Relaxed point defects in AgAu2O15Sc6Ga3 (Cm)

Each is one defect in a periodic cell, named by the atoms that it adds and removes. Nearby atoms may have rearranged, and its site needn't be the most stable one. Unless it was free, the lattice is the bulk crystal's, which may come from another functional.

One interstitial Ga atom (Ag3Au6Ga10O45Sc18, charge +1), loosely relaxed in r2SCAN:
82
Lattice="8.4762 -4.8945 -0.0141 8.4762 4.8945 -0.0141 -0.0198 0 11.9671" pbc="T T T"
Ag 16.216 -0.008 0.292
O 9.384 -3.296 1.982
O 6.526 -1.59 1.984
O 12.171 -1.596 1.977
O 9.448 0 2.029
O 6.525 1.59 1.983
O 12.167 1.599 1.982
O 9.385 3.297 1.98
O 3.802 0 2.066
O 15.116 -0.002 2.194
Sc 2.804 -1.617 2.945
Sc 8.452 -1.611 2.907
Sc 14.102 -1.624 2.928
Sc 2.805 1.619 2.939
Sc 8.45 1.61 2.904
Sc 14.104 1.622 2.926
Sc 5.609 0.001 3.169
Sc 11.238 -0.001 3.174
Sc 16.895 0 3.285
O 7.475 -3.14 4.028
O 4.645 -1.727 4.017
O 10.279 -1.722 3.999
O 1.94 0.003 4.026
O 7.586 0 3.996
O 13.204 0.001 4.006
O 4.642 1.726 4.018
O 10.276 1.719 3.999
O 7.476 3.139 4.028
O 5.612 0 5.707
O 11.239 0.001 5.704
O 16.906 0.001 5.692
Ga 4.67 -1.627 5.942
Ga 10.315 -1.634 5.936
Ga 7.487 0 5.943
Ga 13.125 0 5.922
Ga 4.67 1.627 5.941
Ga 10.316 1.634 5.937
Ga 7.51 -3.25 5.957
Ga 1.842 0 5.963
Ga 7.51 3.25 5.957
O 11.261 -3.268 6.081
O 8.437 -1.618 6.101
O 14.098 -1.627 6.111
O 8.437 1.618 6.106
O 14.099 1.628 6.116
O 11.262 3.268 6.074
O 12.987 -0.001 7.846
O 7.572 -3.353 7.902
O 10.363 -1.567 7.881
O 4.707 -1.528 7.878
O 1.701 -0.001 7.907
O 7.372 -0.003 7.901
O 4.71 1.529 7.878
O 10.365 1.568 7.881
O 7.569 3.352 7.902
Sc 14.08 -1.643 8.642
Sc 14.079 1.642 8.634
Sc 2.785 -1.609 8.786
Sc 8.435 -1.612 8.79
Sc 2.786 1.608 8.782
Sc 8.433 1.61 8.785
Sc 11.217 -0.002 9
Sc 5.593 0 9.084
Sc 16.902 -0.002 9.062
O 9.302 0.001 9.837
O 14.834 0.003 9.773
O 9.44 -3.188 9.903
O 6.566 -1.719 9.88
O 12.233 -1.69 9.862
O 3.652 0 9.854
O 6.567 1.715 9.881
O 12.233 1.688 9.865
O 9.439 3.183 9.903
Ga 13.954 0.014 11.484
Au 9.588 -3.091 11.921
Au 12.139 -1.701 11.906
Au 6.537 -1.646 11.914
Ag 3.774 0.004 11.941
Ag 9.295 -0.002 11.917
Au 6.539 1.643 11.914
Au 12.13 1.701 11.91
Au 9.595 3.09 11.92

One interstitial Ga atom (Ag3Au6Ga10O45Sc18, charge +2, atomic moments summing to 0.9 μB), loosely relaxed in r2SCAN:
82
Lattice="8.4762 -4.8945 -0.0141 8.4762 4.8945 -0.0141 -0.0198 0 11.9671" pbc="T T T"
Ag 16.115 -0.015 0.197
O 9.382 -3.301 1.984
O 6.528 -1.589 1.977
O 12.161 -1.601 1.973
O 9.449 0 2.028
O 6.529 1.591 1.977
O 12.16 1.603 1.975
O 9.386 3.301 1.984
O 3.801 0 2.059
O 15.098 0 2.091
Sc 8.448 -1.612 2.909
Sc 14.102 -1.628 2.918
Sc 8.449 1.612 2.908
Sc 14.101 1.628 2.916
Sc 2.802 -1.612 2.957
Sc 2.801 1.612 2.952
Sc 5.61 0 3.17
Sc 11.235 0 3.181
Sc 16.902 0.001 3.253
O 7.464 -3.162 4.012
O 4.649 -1.729 4.011
O 10.28 -1.717 4.001
O 1.932 0.002 4.022
O 7.589 0.001 3.995
O 13.223 0.001 3.994
O 4.647 1.729 4.011
O 10.28 1.716 4.001
O 7.466 3.162 4.012
O 5.615 0 5.712
O 11.252 0 5.721
O 16.914 0 5.69
Ga 7.511 -3.256 5.949
Ga 4.674 -1.625 5.939
Ga 10.319 -1.636 5.937
Ga 7.492 0 5.944
Ga 13.137 0 5.922
Ga 4.674 1.625 5.939
Ga 10.319 1.637 5.938
Ga 7.512 3.257 5.949
Ga 1.848 0 5.96
O 11.268 -3.269 6.079
O 8.437 -1.626 6.104
O 14.102 -1.629 6.121
O 8.438 1.627 6.106
O 14.102 1.63 6.124
O 11.268 3.27 6.074
O 7.569 -3.367 7.914
O 10.372 -1.572 7.889
O 4.714 -1.529 7.889
O 1.721 -0.001 7.915
O 7.384 -0.001 7.907
O 13.028 0 7.868
O 4.715 1.529 7.889
O 10.374 1.572 7.889
O 7.568 3.367 7.914
Sc 5.61 -3.231 8.643
Sc 5.61 3.23 8.646
Sc 2.795 -1.61 8.794
Sc 8.44 -1.612 8.794
Sc 2.795 1.609 8.79
Sc 8.44 1.61 8.791
Sc 11.219 -0.001 8.981
Sc 16.932 -0.001 9.04
Sc 5.606 -0.001 9.088
O 9.316 0 9.843
O 9.447 -3.197 9.913
O 6.574 -1.723 9.888
O 12.247 -1.679 9.882
O 3.665 0.001 9.869
O 14.847 0.001 9.885
O 6.576 1.721 9.888
O 12.248 1.677 9.884
O 9.448 3.194 9.913
Ga 13.801 0.004 11.425
Au 9.556 -3.142 11.933
Au 6.544 -1.652 11.915
Au 12.107 -1.741 11.917
Ag 3.785 0.004 11.947
Ag 9.291 -0.003 11.92
Au 6.55 1.655 11.916
Au 12.107 1.745 11.919
Au 9.566 3.136 11.933

One interstitial Au atom (Ag3Au7Ga9O45Sc18, charge +3), loosely relaxed in r2SCAN:
82
Lattice="8.4762 -4.8945 -0.0141 8.4762 4.8945 -0.0141 -0.0198 0 11.9671" pbc="T T T"
Au 12.238 -1.621 0.033
Ag 14.659 0.025 -0.008
Au 12.233 1.626 0.031
Ag 3.796 -0.002 0.103
Sc 0.524 0.002 1.763
O 9.605 -3.009 1.883
O 9.603 3.013 1.885
O 6.557 -1.588 1.995
O 9.479 0.001 1.998
O 6.558 1.59 1.996
O 12.177 -1.616 2.063
O 15.371 0.003 2.094
O 12.175 1.62 2.062
O 3.724 0.001 2.203
Sc 5.55 -3.176 2.906
Sc 8.491 -1.542 2.9
Sc 8.491 1.542 2.9
Sc 5.552 3.178 2.906
Sc 5.611 0 3.15
Sc 11.285 -3.256 3.241
Sc 11.272 0 3.185
Sc 11.285 3.257 3.242
O 1.653 0.001 3.826
O 4.74 -1.724 4.045
O 7.591 0 4.03
O 13.282 0.002 3.983
Au 16.087 0.001 4.003
O 4.74 1.725 4.044
O 10.231 -1.615 4.059
O 10.231 1.616 4.058
O 7.454 -2.942 4.163
O 7.456 2.944 4.163
O 2.778 -1.58 5.721
O 2.779 1.582 5.72
O 5.605 0.001 5.778
O 11.325 0.001 5.774
O 16.799 -0.001 5.886
Ga 4.661 -1.611 6.028
Ga 10.366 -1.619 5.991
Ga 1.811 0.001 5.988
Ga 7.485 0 5.958
Ga 13.182 0.001 5.979
Ga 4.662 1.613 6.028
Ga 10.365 1.622 5.99
Ga 7.451 -3.102 6.148
O 14.074 -1.648 6.125
O 14.073 1.65 6.13
Ga 7.451 3.103 6.148
O 8.488 -1.565 6.257
O 8.487 1.566 6.258
O 4.637 -1.562 7.938
O 10.469 -1.639 7.898
O 1.786 0.002 7.887
O 7.336 -0.001 7.926
O 13.083 -0.001 7.936
O 4.639 1.564 7.938
O 10.469 1.64 7.897
O 7.533 -3.332 7.988
O 7.532 3.332 7.989
Sc 8.452 -1.59 8.763
Sc 8.452 1.588 8.762
Sc 14.079 -1.616 8.878
Sc 14.079 1.616 8.871
Sc 2.814 -1.613 8.972
Sc 11.286 0 9.013
Sc 2.814 1.613 8.972
Sc 5.595 -0.001 9.086
Sc 16.882 0 9.083
O 9.349 0 9.802
O 9.391 -3.194 9.875
O 6.593 -1.675 9.92
O 14.98 0.001 9.882
O 6.594 1.672 9.92
O 9.391 3.192 9.874
O 12.242 -1.656 9.979
O 3.685 0 9.979
O 12.242 1.656 9.976
Au 9.522 -2.99 11.836
Au 9.521 2.994 11.836
Au 6.56 -1.643 11.937
Ag 9.369 -0.001 11.883
Au 6.567 1.639 11.937

One interstitial Au atom (Ag3Au7Ga9O45Sc18, charge +1), loosely relaxed in r2SCAN:
82
Lattice="8.4762 -4.8945 -0.0141 8.4762 4.8945 -0.0141 -0.0198 0 11.9671" pbc="T T T"
Au 11.987 -1.806 -0.012
Ag 9.301 0.001 -0.015
Ag 16.185 -0.026 0.215
O 9.375 -3.297 2.002
O 6.527 -1.588 2.001
O 12.137 -1.602 2.003
O 6.529 1.592 2.003
O 12.144 1.602 1.995
O 9.381 3.296 2.005
O 3.8 0.002 2.07
O 9.442 0.001 2.063
O 15.114 0 2.11
Sc 8.445 -1.613 2.939
Sc 14.096 -1.616 2.908
Sc 8.447 1.614 2.942
Sc 14.097 1.616 2.905
Sc 2.802 -1.615 2.961
Sc 2.799 1.614 2.964
Sc 5.606 0.001 3.187
Sc 11.235 0.001 3.204
Sc 16.893 0.001 3.263
O 7.457 -3.161 4.029
O 4.649 -1.73 4.025
O 10.283 -1.722 4.024
O 1.938 0 4.038
O 7.577 0 4.009
O 13.219 0 4
O 4.648 1.73 4.025
O 10.288 1.722 4.024
O 7.458 3.164 4.027
O 5.624 0.002 5.727
O 11.269 0 5.729
O 16.919 0.001 5.698
Ga 13.146 0 5.948
Ga 7.514 -3.252 5.966
Ga 4.695 -1.633 5.956
Ga 10.331 -1.632 5.96
Ga 1.858 0 5.964
Ga 7.503 0.002 5.961
Ga 4.695 1.635 5.957
Ga 10.334 1.633 5.961
Ga 7.516 3.253 5.967
O 2.809 -1.627 6.115
O 8.448 -1.619 6.085
O 14.106 -1.616 6.119
O 2.809 1.629 6.116
O 8.451 1.623 6.081
O 14.104 1.617 6.121
O 7.577 -3.326 7.907
O 4.747 -1.548 7.902
O 10.368 -1.55 7.898
O 1.736 0 7.897
O 7.4 0.004 7.916
O 13.033 -0.002 7.925
O 4.747 1.555 7.904
O 10.369 1.551 7.899
O 7.574 3.327 7.911
Sc 5.635 -3.255 8.756
Sc 2.806 -1.613 8.776
Sc 8.45 -1.61 8.817
Sc 2.804 1.613 8.774
Sc 8.452 1.612 8.823
Sc 5.636 3.257 8.759
Sc -0.003 0.001 9.063
Sc 5.605 0.001 9.086
Sc 11.237 0 9.058
O 15.04 0.01 9.805
O 9.449 -3.199 9.916
O 12.164 -1.75 9.912
O 6.587 -1.704 9.916
O 3.671 0.001 9.859
O 9.316 0 9.875
O 6.587 1.708 9.918
O 12.182 1.745 9.907
O 9.457 3.198 9.917
Au 13.762 -0.032 11.478
Au 9.54 -3.136 11.941
Au 6.544 -1.657 11.942
Ag 3.791 0.001 11.945
Au 6.549 1.665 11.944
Au 11.995 1.81 11.944
Au 9.565 3.13 11.944

One interstitial Au atom (Ag3Au7Ga9O45Sc18, charge +2, atomic moments summing to 0.9 μB), loosely relaxed in r2SCAN:
82
Lattice="8.4762 -4.8945 -0.0141 8.4762 4.8945 -0.0141 -0.0198 0 11.9671" pbc="T T T"
Au 12.213 -1.65 0.038
Au 12.208 1.655 0.036
Ag 3.796 0.001 0.084
Sc 0.095 0.001 1.426
O 9.483 -3.161 1.88
O 15.068 0.002 1.912
O 9.483 3.163 1.88
O 6.538 -1.591 2.012
O 9.476 0.001 2.025
O 6.539 1.594 2.012
O 12.16 -1.618 2.066
O 12.159 1.621 2.065
O 3.741 0.001 2.175
Sc 8.477 -1.569 2.907
Sc 8.476 1.57 2.907
Sc 5.558 -3.21 2.957
Sc 5.559 3.211 2.958
Sc 2.779 -1.598 3.184
Sc 5.603 0.001 3.187
Sc 11.262 0.001 3.212
Sc 2.779 1.599 3.184
Au 16.257 0.001 3.896
O 7.606 0.001 4.031
O 13.262 0.001 4.012
O 4.692 -1.716 4.054
O 10.232 -1.661 4.051
O 1.825 0.001 4.065
O 4.692 1.717 4.054
O 10.232 1.662 4.051
O 7.445 -2.912 4.157
O 7.445 2.914 4.158
O 11.311 0.001 5.743
O 5.629 0.001 5.766
O 2.816 -1.627 5.911
O 2.816 1.628 5.911
Ga 4.691 -1.622 6.026
Ga 10.37 -1.62 5.998
Ga 1.859 0.001 6.008
Ga 7.508 0.001 5.962
Ga 13.177 0.001 5.989
O 16.863 0.001 5.997
Ga 4.691 1.623 6.026
Ga 10.369 1.621 5.997
Ga 7.485 -3.153 6.108
O 14.093 -1.634 6.134
O 14.094 1.636 6.137
Ga 7.484 3.155 6.108
O 8.495 -1.577 6.267
O 8.494 1.579 6.268
O 10.473 -1.595 7.923
O 1.828 0.001 7.928
O 7.353 0 7.933
O 13.073 0 7.942
O 10.473 1.596 7.923
O 7.545 -3.312 7.983
O 4.701 -1.553 7.952
O 4.702 1.554 7.952
O 7.544 3.313 7.983
Sc 8.471 -1.585 8.751
Sc 14.103 -1.628 8.849
Sc 8.471 1.585 8.75
Sc 14.103 1.628 8.845
Sc 2.841 -1.615 8.925
Sc 2.841 1.615 8.925
Sc 16.918 0 9.032
Sc 5.625 0 9.121
Sc 11.29 0 9.06
O 9.346 0.001 9.836
O 15.006 0.001 9.832
O 9.427 -3.187 9.855
O 6.619 -1.682 9.937
O 6.62 1.681 9.937
O 9.427 3.187 9.853
O 12.266 -1.671 9.983
O 3.7 0 9.966
O 12.266 1.671 9.981
Au 9.55 -2.988 11.82
Ag 14.506 0.011 11.833
Au 9.547 2.991 11.819
Ag 9.354 0 11.912
Au 6.568 -1.634 11.953
Au 6.572 1.633 11.953

O in place of one Ag atom (Ag2Au6Ga9O46Sc18, charge +1), loosely relaxed in r2SCAN:
81
Lattice="8.4762 -4.8945 -0.0141 8.4762 4.8945 -0.0141 -0.0198 0 11.9671" pbc="T T T"
Au 9.342 -3.171 -0.003
Au 12.234 -1.616 -0.003
Ag 15.033 -0.004 -0.023
Au 12.234 1.617 -0.002
Au 9.342 3.167 -0.001
O 9.34 -3.291 2.006
O 6.538 -1.611 1.972
O 12.189 -1.573 2.01
O 6.537 1.613 1.971
O 12.189 1.574 2.01
O 9.339 3.295 2.007
O 3.786 0 2.099
O 9.44 0.001 2.069
O 15.096 0.001 2.059
Sc 2.827 -1.583 2.928
Sc 14.103 -1.615 2.949
Sc 2.827 1.583 2.929
Sc 14.103 1.616 2.949
Sc 8.454 -1.611 2.966
Sc 8.455 1.612 2.965
Sc 5.55 0 3.109
Sc 11.251 0.001 3.199
Sc 16.904 0.002 3.181
O 4.666 -1.724 4.045
O 10.293 -1.716 4.025
O 1.903 0.001 4.039
O 7.555 0.001 4.027
O 13.24 0.001 4.042
O 4.666 1.726 4.046
O 10.291 1.717 4.026
O 7.469 3.181 4.05
O 7.468 -3.18 4.051
O -0.005 0 5.816
O 5.614 0 5.821
O 11.277 0.001 5.767
Ga 7.525 -3.261 5.986
Ga 4.692 -1.632 5.997
Ga 10.348 -1.638 5.957
Ga 1.873 0 6.001
Ga 7.499 0.001 5.962
Ga 13.162 0.001 5.98
Ga 4.692 1.633 5.997
Ga 10.348 1.639 5.958
Ga 7.525 3.26 5.986
O 2.811 -1.622 6.109
O 8.465 -1.618 6.131
O 14.113 -1.632 6.149
O 2.811 1.623 6.108
O 8.465 1.619 6.132
O 5.637 -3.262 6.162
O 7.585 -3.342 7.928
O 10.417 -1.578 7.925
O 7.386 0 7.939
O 13.052 0 7.929
O 10.417 1.579 7.926
O 7.585 3.341 7.928
O 4.713 -1.551 7.98
O 1.831 0 8.007
O 4.712 1.552 7.98
Sc 8.469 -1.615 8.798
Sc 14.124 -1.609 8.794
Sc 8.469 1.615 8.797
Sc 14.124 1.609 8.794
Sc 11.275 -3.222 8.851
Sc 11.275 3.223 8.855
Sc 5.635 0.001 9.129
Sc 11.27 0 9.082
Sc 16.925 -0.001 9.066
O 6.656 -1.743 9.92
O 12.259 -1.675 9.949
O 9.338 0 9.862
O 14.995 0 9.862
O 6.654 1.742 9.922
O 12.257 1.674 9.949
O 9.41 -3.184 9.951
O 9.41 3.181 9.952
O 3.642 0.003 10.087
O 4.748 -0.005 11.043
Au 6.576 -1.705 11.925
Ag 9.377 0 11.949
Au 6.563 1.714 11.924

O in place of one Ag atom (Ag2Au6Ga9O46Sc18, charge -1), loosely relaxed in r2SCAN:
81
Lattice="8.4762 -4.8945 -0.0141 8.4762 4.8945 -0.0141 -0.0198 0 11.9671" pbc="T T T"
Au 9.335 -3.236 -0.014
Au 6.611 -1.616 0.007
Ag 9.429 0 -0.004
Au 6.607 1.617 0.007
O 2.836 0.071 1.342
O 9.275 -3.271 2.021
O 6.593 -1.575 2.046
O 12.214 -1.577 1.99
O 4.114 -0.054 2.023
O 6.589 1.576 2.045
O 12.211 1.576 1.985
O 9.279 3.274 2.012
O 9.475 0.002 2.093
O 15.111 0.001 2.052
Sc 2.81 -1.575 2.791
Sc 2.823 1.583 2.825
Sc 5.649 -3.258 2.927
Sc 5.652 3.264 2.927
Sc 8.49 -1.621 2.977
Sc 8.49 1.623 2.975
Sc 11.283 0.003 3.19
Sc 16.916 0.004 3.161
Sc 5.708 -0.001 3.281
O 7.47 -3.188 4.043
O 4.672 -1.726 4.031
O 10.354 -1.749 4
O 1.982 -0.006 3.986
O 13.258 0.001 4.01
O 4.672 1.719 4.026
O 10.357 1.755 3.997
O 7.472 3.19 4.039
O 7.622 0.002 4.066
O 11.282 0 5.73
O 0.004 0 5.754
O 5.648 0.001 5.759
Ga 13.174 -0.001 5.943
Ga 7.532 -3.261 5.972
Ga 4.703 -1.64 5.966
Ga 10.365 -1.649 5.961
Ga 1.887 0 5.959
Ga 7.533 0.001 6.011
Ga 4.701 1.638 5.971
Ga 10.366 1.652 5.954
Ga 7.532 3.262 5.969
O 2.828 -1.616 6.09
O 8.482 -1.629 6.061
O 14.124 -1.624 6.092
O 2.827 1.617 6.07
O 8.483 1.631 6.059
O 14.125 1.62 6.101
O 7.59 -3.318 7.909
O 4.761 -1.57 7.916
O 10.403 -1.582 7.905
O 1.776 0.005 7.919
O 7.441 0 7.929
O 13.077 -0.003 7.891
O 4.755 1.571 7.919
O 10.4 1.575 7.901
O 7.587 3.318 7.907
Sc 5.654 -3.272 8.816
Sc 5.654 3.269 8.821
Sc 2.848 -1.581 8.903
Sc 8.485 -1.619 8.853
Sc 2.847 1.579 8.922
Sc 8.486 1.617 8.85
Sc 11.284 -0.001 9.03
Sc -0.013 -0.001 9.067
Sc 5.596 -0.002 9.12
O 15.009 0 9.833
O 9.427 -3.216 9.925
O 6.617 -1.69 9.935
O 12.281 -1.666 9.908
O 3.708 -0.004 9.865
O 9.37 -0.001 9.868
O 6.618 1.686 9.936
O 12.28 1.666 9.902
O 9.431 3.213 9.917
Au 12.247 -1.604 11.931
Ag 15.062 0.001 11.925
Au 12.249 1.609 11.925
Au 9.321 3.235 11.944

O in place of one Ag atom (Ag2Au6Ga9O46Sc18, charge -3), loosely relaxed in r2SCAN:
81
Lattice="8.4762 -4.8945 -0.0141 8.4762 4.8945 -0.0141 -0.0198 0 11.9671" pbc="T T T"
Au 6.611 -1.621 0.071
Ag 9.395 -0.001 0.137
Au 6.614 1.622 0.071
O 1.828 0.003 1.507
O 9.199 -2.89 1.944
O 12.248 -1.589 1.942
O 15.075 0 1.916
O 12.248 1.591 1.941
O 9.198 2.894 1.942
O 6.624 -1.589 2.104
O 4.091 0 2.075
O 6.623 1.593 2.104
O 9.429 0.001 2.25
Sc 2.778 -1.492 2.622
Sc 2.779 1.494 2.626
Sc 0.12 0.001 2.671
Sc 5.683 -3.254 2.929
Sc 5.683 3.257 2.932
Sc 11.286 0.001 3.114
Sc 5.633 0 3.219
Sc 8.504 -1.609 3.287
Sc 8.504 1.61 3.284
O 7.515 -3.371 4.033
O 10.484 -1.745 4.033
O 1.844 0.001 4.021
O 13.266 0.002 4.003
O 10.483 1.747 4.031
O 7.515 3.369 4.033
O 4.713 -1.753 4.058
O 7.522 0.001 4.144
O 4.709 1.752 4.057
O 8.508 -1.639 5.822
O 8.509 1.64 5.827
Ga 7.551 -3.276 5.923
Ga 4.715 -1.644 5.948
Ga 1.907 0.001 5.898
O 5.649 0.001 5.89
O 11.305 0.001 5.852
Ga 13.188 0 5.91
Ga 4.715 1.645 5.948
Ga 7.55 3.276 5.923
Ga 10.403 -1.661 5.963
Ga 10.403 1.663 5.962
O 14.147 -1.609 6.134
Ga 7.544 0.001 6.077
O 14.147 1.61 6.141
O 2.85 -1.608 6.151
O 0.015 0 6.209
O 2.85 1.61 6.156
O 7.595 -3.14 7.892
O 4.774 -1.576 7.927
O 10.332 -1.582 7.912
O 1.913 -0.002 7.921
O 13.098 -0.002 7.884
O 4.777 1.577 7.928
O 10.334 1.584 7.912
O 7.591 3.141 7.894
O 7.554 -0.001 7.965
Sc 0.013 0 8.725
Sc 5.671 -3.263 8.776
Sc 5.67 3.262 8.786
Sc 2.868 -1.579 8.902
Sc 2.868 1.578 8.896
Sc 11.289 -0.001 8.96
Sc 8.503 1.63 9.046
Sc 8.503 -1.632 9.051
Sc 5.603 -0.001 9.098
O 15.1 0.001 9.704
O 9.441 -3.31 9.868
O 12.284 -1.65 9.873
O 3.748 0.001 9.88
O 12.287 1.647 9.871
O 9.439 3.308 9.867
O 6.582 -1.671 9.98
O 9.445 0 9.965
O 6.584 1.668 9.981
Ag 15.056 0 11.797
Au 9.306 -3.073 11.885
Au 12.269 -1.589 11.897
Au 12.272 1.589 11.895
Au 9.307 3.077 11.885

O in place of one Sc atom (Ag3Au6Ga9O46Sc17, charge -1), loosely relaxed in r2SCAN:
81
Lattice="8.4762 -4.8945 -0.0141 8.4762 4.8945 -0.0141 -0.0198 0 11.9671" pbc="T T T"
Ag 15.08 -0.003 -0.025
Au 9.509 -3.465 0.072
Au 6.322 -1.677 0.092
Ag 9.681 0.5 0.053
O 12.148 -1.632 1.999
O 9.45 0.043 2.03
O 6.591 1.55 1.978
O 12.268 1.555 1.994
O 9.328 3.285 1.964
O 9.429 -3.322 2.083
O 6.51 -1.632 2.1
O 3.799 0.059 2.067
O 15.094 0.052 2.053
Sc 2.816 -1.618 2.821
Sc 14.11 -1.635 2.798
Sc 8.466 -1.637 2.91
Sc 8.451 1.625 3.042
Sc 16.917 -0.007 3.148
Sc 5.616 0 3.195
Sc 11.284 -0.007 3.156
Sc 2.822 1.61 3.179
Sc 14.125 1.605 3.166
O 7.566 -3.184 4.015
O 4.564 -1.667 3.995
O 10.275 -1.633 4
O 1.923 -0.122 3.994
O 13.218 -0.118 3.98
O 7.593 -0.023 4.006
O 4.758 1.747 4.005
O 10.358 1.727 3.967
O 7.429 3.201 3.984
O 5.622 -0.025 5.697
O 11.293 0.011 5.737
O 2.814 1.597 5.713
O 14.106 1.616 5.696
O 8.463 4.876 5.712
Ga 13.18 -0.015 5.928
O 8.477 1.638 5.917
Ga 10.352 1.629 5.92
Ga 7.512 3.261 5.924
Ga 7.533 -3.258 6.013
Ga 4.689 -1.653 5.955
O 8.472 -1.637 6.035
Ga 10.34 -1.647 5.989
Ga 1.865 -0.021 5.954
Ga 7.525 -0.026 5.989
Ga 4.693 1.611 5.978
O 5.635 3.25 6.158
O 11.282 3.244 6.151
O 7.384 -3.513 7.843
O 10.646 -1.654 7.829
O 7.338 0.182 7.844
O 4.787 -1.663 7.864
O 1.803 0.056 7.868
O 13.14 0.065 7.853
O 4.656 1.533 7.893
O 10.335 1.511 7.885
O 7.583 3.301 7.862
Sc 8.394 1.64 8.722
Sc 5.64 3.25 8.74
Sc 2.821 -1.628 8.791
Sc 11.353 -0.069 8.837
Sc 8.44 -4.829 8.985
Sc 5.708 -3.261 8.962
Sc 11.237 -3.272 8.966
Sc 5.671 -0.061 9.002
O 12.297 -1.64 9.922
O 3.715 -0.075 9.854
O 15.004 -0.086 9.875
O 12.186 1.622 9.903
O 6.585 1.682 9.894
O 9.44 3.196 9.867
O 9.47 0.173 10.007
O 9.553 -3.543 10.071
O 6.256 -1.685 10.098
O 8.796 -0.908 10.562
Au 12.237 -1.628 11.944
Ag 3.756 0.026 11.94
Au 6.567 1.623 11.918
Au 12.272 1.602 11.929
Au 9.373 3.288 11.896

O in place of one Sc atom (Ag3Au6Ga9O46Sc17, charge -3), loosely relaxed in r2SCAN:
81
Lattice="8.4762 -4.8945 -0.0141 8.4762 4.8945 -0.0141 -0.0198 0 11.9671" pbc="T T T"
Au 12.227 -1.645 -0.003
Au 6.592 1.613 0.004
Au 9.462 -3.363 0.051
Au 6.481 -1.652 0.066
Ag 9.509 0.131 0.243
O 12.122 -1.653 2.029
O 6.621 1.537 2.039
O 12.267 1.518 2.001
O 9.287 3.226 1.998
O 9.432 -3.325 2.08
O 6.501 -1.664 2.095
O 3.781 0.063 2.077
O 15.072 0.056 2.061
O 9.402 0.027 2.239
Sc 11.275 3.245 2.75
Sc 5.624 3.247 2.8
Sc 8.44 -1.663 2.907
Sc 8.431 4.869 3.129
Sc 5.594 -0.022 3.177
Sc 11.274 -0.023 3.195
Sc 2.815 1.583 3.229
Sc 8.443 1.612 3.246
Sc 14.103 1.588 3.199
O 7.575 -3.21 4.039
O 4.54 -1.674 3.984
O 10.254 -1.669 4.035
O 1.892 -0.166 3.986
O 13.216 -0.155 4.011
O 7.518 -0.112 4.041
O 4.778 1.743 4.017
O 10.429 1.752 3.982
O 7.372 3.261 4.017
O 5.57 -0.043 5.685
O 11.275 0.013 5.701
O 2.824 1.549 5.653
O 8.482 1.628 5.665
O 14.092 1.609 5.671
O 8.469 4.865 5.742
Ga 10.35 1.633 5.938
Ga 7.529 -3.266 6.015
Ga 4.674 -1.665 5.954
Ga 10.344 -1.669 5.975
Ga 1.862 -0.038 5.958
Ga 7.491 -0.027 5.983
Ga 13.155 -0.021 5.973
Ga 4.689 1.599 6.007
Ga 7.521 3.247 5.981
O 8.466 -1.633 6.116
O 11.286 3.249 6.148
O 5.632 3.243 6.211
O 10.813 -1.734 7.735
O 7.232 0.371 7.742
O 7.344 -3.542 7.823
O 10.298 1.554 7.84
O 4.803 -1.671 7.858
O 1.811 0.074 7.864
O 13.095 0.077 7.871
O 4.64 1.516 7.902
O 7.635 3.231 7.88
Sc 5.638 3.247 8.71
Sc 11.289 3.252 8.792
Sc 11.216 -0.078 8.898
Sc 8.449 1.53 8.926
Sc 8.444 -4.843 8.972
Sc 5.694 -3.261 9.001
Sc 11.242 -3.273 8.988
Sc 5.669 -0.056 8.981
O 9.166 -0.424 9.391
O 12.292 -1.636 9.937
O 3.717 -0.084 9.853
O 15.008 -0.106 9.863
O 6.552 1.672 9.945
O 12.224 1.671 9.888
O 9.452 3.273 9.887
O 9.507 -3.486 10.041
O 6.354 -1.645 10.052
O 9.781 0.589 10.281
Ag 3.751 0.002 11.944
Ag 15.041 -0.01 11.94
Au 12.256 1.612 11.925
Au 9.364 3.267 11.92

O in place of one Sc atom (Ag3Au6Ga9O46Sc17, charge -5), loosely relaxed in r2SCAN:
81
Lattice="8.4762 -4.8945 -0.0141 8.4762 4.8945 -0.0141 -0.0198 0 11.9671" pbc="T T T"
Ag 3.822 -0.002 0.096
O 9.616 -3.052 1.838
O 9.409 0.003 1.871
O 9.625 3.066 1.858
O 12.3 -1.653 1.963
O 6.536 -1.6 1.967
O 14.834 -0.002 1.983
O 6.533 1.605 1.97
O 12.295 1.664 1.973
O 3.847 -0.008 2.131
Sc 8.499 -1.651 2.818
Sc 11.284 0.002 2.768
Sc 8.5 1.653 2.816
Sc 2.802 1.6 3.009
Sc 2.799 -1.6 3.058
Sc 14.249 1.516 3.148
Sc 14.249 -1.511 3.156
Sc 5.669 0 3.192
O 10.344 -1.598 3.984
O 7.666 -0.002 3.974
O 12.857 0.002 3.988
O 10.332 1.582 3.989
O 7.502 -2.76 4.094
O 4.714 -1.705 4.055
O 2.048 0.021 4.068
O 4.695 1.707 4.055
O 7.495 2.748 4.104
O 15.016 -0.003 4.908
Ga 7.472 -3.394 5.823
O 5.686 0 5.764
Ga 13.295 0.001 5.85
Ga 7.469 3.391 5.829
Ga 10.381 -1.609 5.887
Ga 1.962 0 5.939
Ga 7.597 -0.002 5.88
Ga 10.382 1.607 5.897
O 11.311 3.236 5.947
O 11.311 -3.237 6.026
Ga 4.691 -1.577 6.002
Ga 4.691 1.577 5.993
O 11.327 -0.001 6.141
O 8.532 -1.612 6.229
O 0.173 -0.001 6.226
O 8.534 1.605 6.24
O 5.551 -3.14 6.306
O 5.546 3.141 6.306
O 7.53 -3.28 7.84
O 7.528 3.276 7.841
O 10.45 -1.694 7.921
O 7.37 -0.005 7.88
O 13.191 -0.001 7.898
O 10.464 1.712 7.922
O 4.673 -1.478 7.992
O 2.026 -0.023 7.976
O 4.694 1.471 7.989
Sc 8.49 1.62 8.648
Sc 5.664 -3.266 8.729
Sc 8.489 -1.626 8.654
Sc 0.003 -0.003 8.726
Sc 5.663 3.262 8.736
Sc 11.314 -0.001 8.764
Sc 2.842 -1.618 9.038
Sc 2.845 1.609 8.974
Sc 5.657 -0.002 9.107
O 9.398 0.003 9.687
O 9.367 -3.271 9.807
O 15.097 -0.002 9.766
O 9.354 3.261 9.823
O 6.659 -1.698 9.884
O 12.295 -1.61 9.878
O 12.302 1.594 9.889
O 6.662 1.69 9.886
O 3.76 0.008 10.025
Au 9.454 -3.202 11.831
Ag 9.365 0.004 11.764
Au 9.452 3.204 11.85
Au 6.582 -1.639 11.916
Au 12.295 -1.618 11.908
Ag 15.044 -0.001 11.882
Au 6.586 1.639 11.918
Au 12.293 1.614 11.92
